Relaxed structures: Al0.3125Ga0.6875As0.0625P0.9375/In0.125Al0.875P on GaP(110)

Each layer is strained to the substrate's lattice, and an alloy is one quasirandom cell.

Bulk Al0.3125Ga0.6875As0.0625P0.9375, strained in its (110) plane (5 Al, 1 As, 11 Ga and 15 P atoms), relaxed in r2SCAN+rVV10:
32
Lattice="7.6863 0 0 0 10.87 0 0 0 7.7373" pbc="T T T"
Al 3.845 0.001 0.967
Ga 7.685 0.006 0.975
P 1.913 4.065 0.974
P 5.772 4.064 0.974
Ga 3.844 5.409 1.011
Ga 7.685 5.443 0.971
P 1.914 9.519 0.976
P 5.772 9.518 0.975
P 0.002 1.354 2.9
P 3.845 1.356 2.902
Al 1.915 2.713 2.903
Ga 5.776 2.709 2.901
P -0.001 6.794 2.902
P 3.843 6.799 2.902
Ga 1.916 8.155 2.901
Ga 5.769 8.155 2.901
Ga 7.685 0.009 4.829
P 1.909 4.065 4.83
P 5.774 4.064 4.829
Al 3.842 5.401 4.788
Ga 7.684 5.444 4.833
P 1.914 9.518 4.828
P 5.772 9.517 4.829
Ga 3.845 10.869 4.834
P 0 1.353 6.772
P 3.843 1.355 6.769
Al 1.92 2.718 6.77
Al 5.766 2.716 6.769
As 3.845 6.79 6.766
P 7.685 6.793 6.77
Ga 1.879 8.19 6.772
Ga 5.807 8.19 6.772

A superlattice of the two layers (38 Al, 2 As, 22 Ga, 4 In and 62 P atoms), relaxed in r2SCAN:
128
Lattice="7.6863 0 0 0 10.87 0 0 0 31.2189" pbc="T T T"
P 5.762 4.079 0.935
P 1.919 9.501 0.943
Ga 3.861 5.477 0.956
Ga 7.667 5.472 0.965
P 5.76 9.468 0.968
Al 3.856 10.845 0.961
Ga 7.666 10.835 0.976
P 1.923 4.164 1.062
P 0.001 1.362 2.869
P 3.841 1.361 2.877
Al 1.918 2.726 2.913
Ga 5.769 2.72 2.87
P 3.848 6.811 2.889
P 7.677 6.809 2.906
Ga 1.917 8.163 2.889
Ga 5.765 8.163 2.921
Ga 3.841 0.016 4.824
Ga 7.685 0.03 4.811
P 1.908 4.066 4.843
P 5.772 4.064 4.809
Al 3.84 5.402 4.769
Ga 7.682 5.447 4.828
P 1.912 9.531 4.815
P 5.771 9.54 4.83
As 3.845 6.796 6.746
P 0 1.368 6.757
P 3.841 1.366 6.767
Al 1.92 2.729 6.779
Al 5.764 2.727 6.758
P 7.684 6.801 6.765
Ga 1.88 8.199 6.761
Ga 5.805 8.202 6.767
Al 3.844 0.012 8.704
Ga 7.684 0.016 8.688
P 1.914 4.076 8.714
P 5.771 4.072 8.705
Ga 3.844 5.422 8.738
Ga 7.683 5.453 8.709
P 1.914 9.529 8.705
P 5.771 9.529 8.708
P 0.004 1.358 10.611
P 3.845 1.359 10.646
Al 1.917 2.719 10.637
Ga 5.777 2.715 10.635
P 3.843 6.82 10.626
P 7.685 6.806 10.643
Ga 1.914 8.172 10.638
Ga 5.77 8.172 10.638
Ga 7.685 0.015 12.537
P 1.918 4.087 12.55
Al 3.843 5.419 12.505
Ga 3.845 0.007 12.587
P 5.765 4.082 12.556
Ga 7.682 5.456 12.576
P 1.915 9.521 12.58
P 5.771 9.521 12.578
P 0 1.447 14.399
P 3.842 1.36 14.53
Al 1.939 2.751 14.488
Al 5.747 2.751 14.506
As 3.846 6.747 14.517
P 7.685 6.788 14.532
Ga 1.898 8.168 14.514
Ga 5.79 8.171 14.509
In 0.003 0.047 16.479
Al 3.841 0.011 16.479
P 1.911 4.048 16.464
P 5.776 4.046 16.497
Al 0 5.435 16.482
Al 3.843 5.392 16.534
P 2.007 9.437 16.491
P 5.68 9.449 16.475
P 3.844 1.342 18.45
Al 1.937 2.737 18.428
P 3.851 6.772 18.449
P 7.681 6.792 18.421
Al 5.754 8.135 18.42
Al 5.751 2.737 18.474
Al 1.934 8.133 18.451
P 0.002 1.43 18.567
P 1.931 4.178 20.276
P 5.751 4.088 20.415
Al 3.861 5.471 20.399
Al 7.666 5.468 20.383
P 1.924 9.483 20.407
P 5.764 9.453 20.381
Al 3.859 10.837 20.389
Al 7.673 10.832 20.397
P 7.592 1.335 22.281
In 1.945 2.753 22.335
P 3.941 1.25 22.367
Al 5.747 2.737 22.359
P 0.002 6.772 22.366
P 3.842 6.752 22.372
Al 1.934 8.127 22.358
Al 5.753 8.121 22.35
P 5.766 4.054 24.337
Al 7.67 5.455 24.345
P 2.016 9.405 24.338
P 5.671 9.382 24.34
Al 3.857 10.842 24.347
P 1.921 4.138 24.427
Al 3.861 5.45 24.357
In 7.676 10.861 24.382
P 3.845 1.342 26.29
Al 1.942 2.746 26.319
Al 5.748 2.746 26.32
P 3.856 6.764 26.321
P 7.677 6.793 26.295
Al 1.938 8.124 26.313
Al 5.753 8.125 26.311
P 0.002 1.435 26.437
P 1.929 4.16 28.184
Al 7.67 5.46 28.248
P 5.766 9.472 28.243
Al 3.857 10.846 28.234
P 5.76 4.074 28.278
Al 3.862 5.462 28.276
P 1.922 9.494 28.25
Al 7.674 10.846 28.284
P 3.939 1.256 30.209
P 7.59 1.258 30.244
In 1.92 2.724 30.233
Al 5.765 2.713 30.218
P 0 6.788 30.212
P 3.843 6.801 30.219
Al 1.918 8.158 30.213
Al 5.768 8.154 30.217
